Relaxed surfaces of NbMo2O8 (P-3m1)

Miller indices refer to the conventional cell with roughly a = 5.8 Å, c = 6.5 Å. A slab's termination, or an adsorbate's site, needn't be the most stable one. Unless it was free, the lattice is the bulk crystal's, which may come from another functional.

A (0001) slab with H added as an adsorbate (1 H, 4 Mo, 2 Nb and 16 O atoms), relaxed in RPBE with the first 17 atoms held:
23
Lattice="5.7369 0 0 -2.8685 4.9683 0 0 0 28.0548" pbc="T T F"
O 2.868 1.656 5.649
Mo 2.868 1.656 7.349
O 1.402 0.81 8.028
O 4.335 0.81 8.028
O 2.868 3.349 8.028
Nb 0 0 9.21
O 0 1.627 10.376
O -1.459 4.155 10.376
O 1.459 4.155 10.376
Mo 0 3.312 11.069
O 2.868 1.656 12.774
O 0 3.312 12.781
Mo 2.868 1.656 14.486
O 1.409 0.814 15.179
O 4.328 0.814 15.179
O 2.868 3.341 15.179
Nb 0 0 16.345
O -1.449 4.149 17.54
O -0.016 1.632 17.555
O 1.447 4.166 17.555
Mo 0.001 3.312 18.212
O -0.007 3.316 20.136
H -0.751 3.746 20.593

A (0001) slab with H added as an adsorbate (1 H, 4 Mo, 2 Nb and 16 O atoms), relaxed in RPBE with the first 17 atoms held:
23
Lattice="5.7369 0 0 -2.8685 4.9683 0 0 0 28.0548" pbc="T T F"
O 2.868 1.656 5.649
Mo 2.868 1.656 7.349
O 1.402 0.81 8.028
O 4.335 0.81 8.028
O 2.868 3.349 8.028
Nb 0 0 9.21
O 0 1.627 10.376
O -1.459 4.155 10.376
O 1.459 4.155 10.376
Mo 0 3.312 11.069
O 2.868 1.656 12.774
O 0 3.312 12.781
Mo 2.868 1.656 14.486
O 1.409 0.814 15.179
O 4.328 0.814 15.179
O 2.868 3.341 15.179
Nb 0 0 16.345
O 0 1.651 17.537
O -1.439 4.143 17.537
O 1.439 4.143 17.537
Mo 0 3.312 18.238
O 0 3.312 20.128
H 0 3.312 21.088

A (0001) slab (4 Mo, 2 Nb and 16 O atoms), relaxed in RPBE with the first 17 atoms held:
22
Lattice="5.7369 0 0 -2.8685 4.9683 0 0 0 28.0548" pbc="T T F"
O 2.868 1.656 5.649
Mo 2.868 1.656 7.349
O 1.402 0.81 8.028
O 4.335 0.81 8.028
O 2.868 3.349 8.028
Nb 0 0 9.21
O 0 1.627 10.376
O -1.459 4.155 10.376
O 1.459 4.155 10.376
Mo 0 3.312 11.069
O 2.868 1.656 12.774
O 0 3.312 12.781
Mo 2.868 1.656 14.486
O 1.409 0.814 15.179
O 4.328 0.814 15.179
O 2.868 3.341 15.179
Nb 0 0 16.345
O 0.002 1.618 17.527
O -1.464 4.157 17.524
O 1.468 4.158 17.527
Mo 0.001 3.311 18.205
O -0.001 3.313 19.906
